Relaxed structures: YSI

Sheets with different numbers of (001) layers were taken from layered YSI, stacked as in the bulk. Indices refer to the conventional cell of the ordered crystal (Pmmn). Each sheet stands free in vacuum, and its atoms and in-plane lattice relaxed.

YSI (Pmmn), relaxed in HSE06+D3 (VASP):
{"group": "Pmmn", "origin": 2, "cell": {"a": 4.173, "b": 5.316, "c": 9.475}, "sites": [["I", "2b", 0.25, 0.75, 0.3514], ["S", "2b", 0.25, 0.75, 0.9336], ["Y", "2a", 0.25, 0.25, 0.8805]]}

YSI (Pmmn), relaxed in rVV10 (our DFT code):
{"group": "Pmmn", "origin": 2, "cell": {"a": 4.201, "b": 5.38, "c": 9.028}, "sites": [["I", "2b", 0.25, 0.75, 0.3702], ["S", "2b", 0.25, 0.75, 0.9258], ["Y", "2a", 0.25, 0.25, 0.8759]]}

YSI (Pmmn), relaxed in r2SCAN+D3(BJ) (our DFT code):
{"group": "Pmmn", "origin": 2, "cell": {"a": 4.173, "b": 5.336, "c": 9.226}, "sites": [["I", "2b", 0.25, 0.75, 0.3603], ["S", "2b", 0.25, 0.75, 0.9296], ["Y", "2a", 0.25, 0.25, 0.8783]]}

A sheet of YSI (Pmmn), 1 layer, relaxed in HSE06+D3 (VASP):
6
Lattice="5.3046 0 0 0 4.1701 0 0 0 19.685" pbc="T T F"
I 0 2.085 6.492
Y 0 0 8.698
S 2.652 0 9.224
S 0 2.085 10.461
Y 2.652 2.085 10.987
I 2.652 0 13.193

A sheet of YSI (Pmmn), 1 layer, relaxed in rVV10 (our DFT code):
6
Lattice="5.3578 0 0 0 4.1909 0 0 0 19.685" pbc="T T F"
I 0 2.095 6.469
Y 0 0 8.701
S 2.679 0 9.189
S 0 2.095 10.496
Y 2.679 2.095 10.984
I 2.679 0 13.216

A sheet of YSI (Pmmn), 1 layer, relaxed in r2SCAN+D3(BJ) (our DFT code):
6
Lattice="5.3228 0 0 0 4.1707 0 0 0 19.685" pbc="T T F"
I 0 2.085 6.495
Y 0 0 8.705
S 2.661 0 9.206
S 0 2.085 10.479
Y 2.661 2.085 10.98
I 2.661 0 13.19

A sheet of YSI (Pmmn), 2 layers, relaxed in HSE06+D3 (VASP):
12
Lattice="5.3128 0 0 0 4.1753 0 0 0 28.7135" pbc="T T F"
I 0 2.088 6.337
Y 0 0 8.539
S 2.656 0 9.051
S 0 2.088 10.3
Y 2.656 2.088 10.808
I 2.656 0 13.002
I 0 2.088 15.712
Y 0 0 17.905
S 2.656 0 18.414
S 0 2.088 19.662
Y 2.656 2.088 20.174
I 2.656 0 22.377

A sheet of YSI (Pmmn), 2 layers, relaxed in rVV10 (our DFT code):
12
Lattice="5.3689 0 0 0 4.1962 0 0 0 28.7135" pbc="T T F"
I 0 2.098 6.463
Y 0 0 8.693
S 2.684 0 9.165
S 0 2.098 10.488
Y 2.684 2.098 10.955
I 2.684 0 13.179
I 0 2.098 15.534
Y 0 0 17.758
S 2.684 0 18.226
S 0 2.098 19.549
Y 2.684 2.098 20.021
I 2.684 0 22.25

A sheet of YSI (Pmmn), 2 layers, relaxed in r2SCAN+D3(BJ) (our DFT code):
12
Lattice="5.3284 0 0 0 4.1716 0 0 0 28.7135" pbc="T T F"
I 0 2.086 6.385
Y 0 0 8.594
S 2.664 0 9.083
S 0 2.086 10.369
Y 2.664 2.086 10.856
I 2.664 0 13.058
I 0 2.086 15.655
Y 0 0 17.858
S 2.664 0 18.344
S 0 2.086 19.63
Y 2.664 2.086 20.119
I 2.664 0 22.329
